Trigonal Hf2GeN4 from first principles

This crystal was built from Hf2CN4 (P-3m1; itself a constructed crystal) by replacing C by Ge.

The geometry is from r2SCAN (our DFT code, 500 eV cutoff) under symmetry constraints. Single-point runs followed with G0W0@r2SCAN (VASP). Values from PBEsol (our DFT code) follow a separate relaxation.

Computing times, on virtual CPUs of a shared AMD EPYC server
Method | k-points | One run
r2SCAN (our DFT code) | 12×12×5 | 65 s on 1 CPU
r2SCAN (VASP) | 12×12×5 | not given
PBEsol (our DFT code) | 12×12×5 | 32 s on 1 CPU
TPSS (VASP) | 12×12×5 | not given
HISS (our DFT code) | 7×7×3 | 49 s on 2 CPUs
HSE06 (our DFT code) | 7×7×3 | 46 s on 2 CPUs
G0W0@r2SCAN (VASP) | 6×6×2 | not given
evGW0@r2SCAN (VASP) | 6×6×2 | not given
RPA@r2SCAN (VASP) | n/a | not given
One run is the wall time to compute the 7-atom cell from scratch, at fixed geometry with those k-points, plus any analysis of its bands, orbitals and charges, which differs between methods. The RPA's time for a cell covers about twenty starts of its program, on the primitive cell and several k-meshes, which count as one run.

A machine-learned potential finds that this structure, once disturbed, distorts and gains at least 345 meV per atom. The G0W0@r2SCAN gap is rough, as its basis and k-mesh aren't fully converged.

Method | Band gap (eV) | Formation energy (eV/atom) | Volume per atom (Å³) | Harmonic-mean electron mass (m_e)
r2SCAN | 0.83 | −0.892 | 13.70 | 0.301
G0W0@r2SCAN | 1.30 | n/a | n/a | n/a
PBEsol | 0.48 | −0.812 | 13.47 | 0.230

In r2SCAN the gap is indirect; the valence edge is mainly N p. In VASP, r2SCAN gives a formation energy of −0.975 eV/atom. The self-consistent evGW0@r2SCAN in the program VASP gives a band gap of 1.32 eV. M11-L in the program VASP has no result, as it failed a test of convergence.

At 0 K, PBEsol finds it unstable against strain. The RPA's numerical error is about 5 meV per atom in a crystal with a clear gap and 15 in one without, or at times three times that, so it doesn't resolve smaller differences. In RPA@r2SCAN (VASP), at the r2SCAN geometry, this crystal's formation energy from the elements is −0.762 eV/atom.

The crystal is trigonal (P-3m1). Its primitive cell in JSON:
{"lattice_angstrom": [[3.5353, 0.0, 0.0], [-1.7676, 3.0616, 0.0], [0.0, 0.0, 8.8579]], "species": ["Ge", "N", "N", "N", "N", "Hf", "Hf"], "fractional": [[0.0, 0.0, 0.0], [0.0, 0.0, 0.1908], [0.0, 0.0, 0.8092], [0.3333, 0.6667, 0.5957], [0.6667, 0.3333, 0.4043], [0.3333, 0.6667, 0.3506], [0.6667, 0.3333, 0.6494]]}